Relaxed structures: amorphous La69Si31 oxide

A learned potential made each cell by melting and quenching, and DFT then relaxed it at 0 K.

A cell of the glass, with its volume free (La26O63Si12), relaxed in r2SCAN+rVV10:
101
Lattice="11.5031 0 0 0 11.5031 0 0 0 11.5031" pbc="T T T"
La 3.387 6.837 0.043
O 10.744 6.779 0.133
O 2.275 8.903 0.1
O 10.157 0.359 0.308
La 7.408 4.326 0.381
Si 9.536 10.371 0.357
O 7.963 1.964 0.595
O 8.044 6.789 0.865
La 0.905 1.039 1.015
O 3.192 0.472 1.13
Si 9.586 6.357 1.149
O 9.524 4.763 1.506
La 0.587 8.596 1.579
La 4.036 2.416 1.801
O 1.723 6.527 1.818
O 9.82 9.751 1.833
O 5.95 0.743 1.87
La 4.38 10.065 1.888
Si 7.27 1.694 2.031
La 0.489 4.483 2.186
O 4.587 7.492 2.235
O 1.872 2.779 2.311
O 6.695 3.18 2.548
O 10.192 7.043 2.528
La 6.739 7.301 2.873
O 2.277 9.42 3.113
O 6.676 9.571 3.116
O 11.454 0.495 3.268
O 8.17 1.213 3.296
La 2.739 7.045 3.899
La 9.34 10.69 3.947
O 3.783 1.564 4.13
O 10.724 3.058 4.127
Si 10.159 7.197 4.142
O 1.449 4.983 4.374
O 0.172 7.781 4.421
Si 11.25 1.554 4.497
La 8.428 3.57 4.484
O 6.878 5.551 4.512
O 9.047 8.288 4.552
O 4.758 10.414 4.647
Si 6.192 9.639 4.7
O 9.796 5.775 4.788
La 2.463 10.989 4.792
La 5.9 1.211 4.908
O 4.165 5.756 5.213
O 6.176 8.134 5.246
O 1.164 1.691 5.314
La 2.914 3.408 5.445
O 7.266 10.66 5.404
O 10.231 0.807 5.544
Si 5.656 5.22 5.546
O 5.448 3.606 5.571
O 0.397 9.958 5.864
Si 0.592 8.358 6.007
O 7.683 2.225 6.119
O 2.17 7.958 6.141
La 11.357 4.764 6.354
La 8.088 7.166 6.609
O 11.128 7.395 6.911
O 6.043 5.735 7.047
O 5.143 1.385 7.157
O 8.826 4.728 7.215
O 1.913 4.801 7.203
O 2.991 11.2 7.309
La 0.569 0.631 7.414
O 2.63 2.195 7.708
La 8.032 11.16 7.683
La 3.564 6.463 7.762
Si 3.758 1.03 7.936
La 6.646 3.23 7.92
O 8.092 8.903 7.922
O 11.318 2.53 8.296
Si 9.212 5.121 8.769
O 0.792 9.473 8.831
O 10.844 5.073 8.863
O 6.248 10.491 8.947
O 10.274 11.27 8.906
O 4.346 4.295 8.969
O 7.694 1.472 9.118
O 8.749 6.635 9.074
La 1.583 3.794 9.431
La 11.35 7.338 9.417
O 4.382 7.9 9.354
O 4.042 0.766 9.514
O 1.942 6.278 9.657
La 3.254 10.002 9.7
O 8.451 4.072 9.761
Si 11.444 10.498 9.758
La 6.765 8.508 9.898
La 9.866 2.035 10.139
O 1.027 0.104 10.212
Si 4.632 4.201 10.554
La 6.202 0.475 10.709
O 10.729 9.549 10.923
O 5.555 2.933 11
O 5.482 5.517 11.101
O 8.089 10.178 11.212
O 5.131 9.786 11.326
O 0.236 2.957 11.381
O 3.243 4.158 11.42

A cell of the glass, with its volume free (La26O61Si11), relaxed in r2SCAN+rVV10:
98
Lattice="11.3747 0 0 0 11.3747 0 0 0 11.3747" pbc="T T T"
La 8.851 2.517 0.107
La 10.767 7.753 0.181
O 7.836 4.738 0.278
O 1.923 7.494 0.441
O 3.118 4.788 0.473
O 3.928 9.514 0.511
O 9.901 10.032 0.51
Si 8.446 10.752 0.528
Si 2.359 9.066 0.716
O 11.28 1.57 0.821
La 5.321 4.007 0.826
O 7.092 9.984 0.895
O 3.876 2.205 1.584
La 4.987 0.184 1.732
O 8.738 0.508 1.811
O 6.922 2.305 1.97
O 9.832 3.357 2.14
O 1.19 3.464 2.102
Si 11.229 2.548 2.177
O 10.945 6.062 2.193
O 1.879 9.501 2.203
La 2.109 5.701 2.323
O 4.248 7.297 2.266
O 10.494 8.498 2.5
La 11.155 10.687 2.548
La 8.52 5.356 2.628
Si 7.732 1.263 2.924
O 5.769 5.112 2.887
O 6.934 7.399 2.87
Si 5.476 6.729 3.162
Si 10.897 7.205 3.383
O 6.731 0.154 3.532
O 0.099 1.565 3.465
O 3.778 0.066 3.696
La 2.501 2.173 4.027
La 3.406 9.082 3.972
O 0.982 7.187 4.095
O 8.539 1.921 4.176
O 9.555 6.888 4.249
La 7.821 9.291 4.24
O 9.758 10.588 4.323
O 2.804 4.67 4.352
O 4.919 6.841 4.701
O 8.129 4.467 4.755
O 5.468 9.491 5.092
La 5.137 4.48 5.3
O 1.352 10.415 5.317
Si 8.234 2.982 5.397
O 4.106 2.397 5.639
La 5.416 0.39 5.79
La 10.822 0.719 5.794
O 1.296 2.115 6.148
La 1.755 6.011 6.092
O 6.835 2.675 6.171
O 2.774 8.325 6.195
O 7.74 8.193 6.252
La 8.91 6.183 6.4
O 9.396 2.754 6.513
O 11.119 5.223 6.588
Si 2.135 9.8 6.582
O 7.483 11.119 6.785
O 6.492 5.787 6.857
La 5.388 7.962 6.948
O 10.458 8.038 7.087
O 3.392 10.73 7.073
O 3.791 4.989 7.429
La 2.842 2.489 7.721
O 10.04 0.025 7.914
O 1.204 9.563 7.938
La 8.579 9.428 8.036
La 8.112 1.447 8.142
O 5.238 1.307 8.218
Si 0.15 8.288 8.265
La 10.898 4.303 8.662
La 6.019 4.604 8.668
O 0.963 6.945 8.661
O 6.582 8.797 8.929
O 8.36 5.282 9.008
O 3.962 8.135 9.249
O 1.651 3.992 9.336
O 1.941 0.993 9.493
O 10.007 2.357 9.542
O 10.64 8.915 9.487
La 3.414 10.399 9.48
Si 5.319 1.74 9.773
La 2.929 6.112 9.837
La 11.171 0.039 9.933
O 4.293 3.003 9.984
O 6.763 2.493 10.058
O 5.391 5.827 10.439
O 8.444 0.226 10.513
Si 8.64 5.71 10.571
O 4.95 0.498 10.717
O 10.249 5.451 10.757
O 8.358 7.245 11.009
La 5.95 8.125 10.963
O 1.487 9.938 11.014
La 2.168 2.66 11.297
